Relaxed structures from a DFT study of these cases:
- rock-salt BeO; stress-free
- BeO (Fm-3m)
- wurtzite BeO; stress-free

They can include metastable forms, forms that only their symmetry keeps from distorting, and reference structures, such as a clean host or a free molecule. Many lattices were held, and may come from another functional. Learned potentials proposed many of the starting structures, and made any amorphous part.

A crystal, started in the rock salt structure (BeO), relaxed in PBEsol with the lattice free:
{"group": "Fm-3m", "cell": {"a": 3.624}, "sites": [["Be", "4a", 0, 0, 0], ["O", "4b", 0, 0, 0.5]]}

A crystal, started in the rock salt structure (BeO), relaxed in r2SCAN+rVV10 with the lattice free:
{"group": "I4mm", "cell": {"a": 2.456, "c": 4.157}, "sites": [["Be", "2a", 0, 0, 0.0514], ["O", "2a", 0, 0, 0.4486]]}

A crystal, started in the rock salt structure (BeO), relaxed in LDA with the lattice free:
{"group": "Fm-3m", "cell": {"a": 3.59}, "sites": [["Be", "4a", 0, 0, 0], ["O", "4b", 0, 0, 0.5]]}

A crystal, started in the wurtzite structure (BeO), relaxed in PBEsol with the lattice free:
{"group": "P6_3mc", "cell": {"a": 2.696, "c": 4.379}, "sites": [["Be", "2b", "1/3", "2/3", 0.9927], ["O", "2b", "1/3", "2/3", 0.615]]}

A crystal, started in the wurtzite structure (BeO), loosely relaxed in LDA with the lattice free:
{"group": "P6_3mc", "cell": {"a": 2.671, "c": 4.338}, "sites": [["Be", "2b", "1/3", "2/3", 0.9926], ["O", "2b", "1/3", "2/3", 0.615]]}
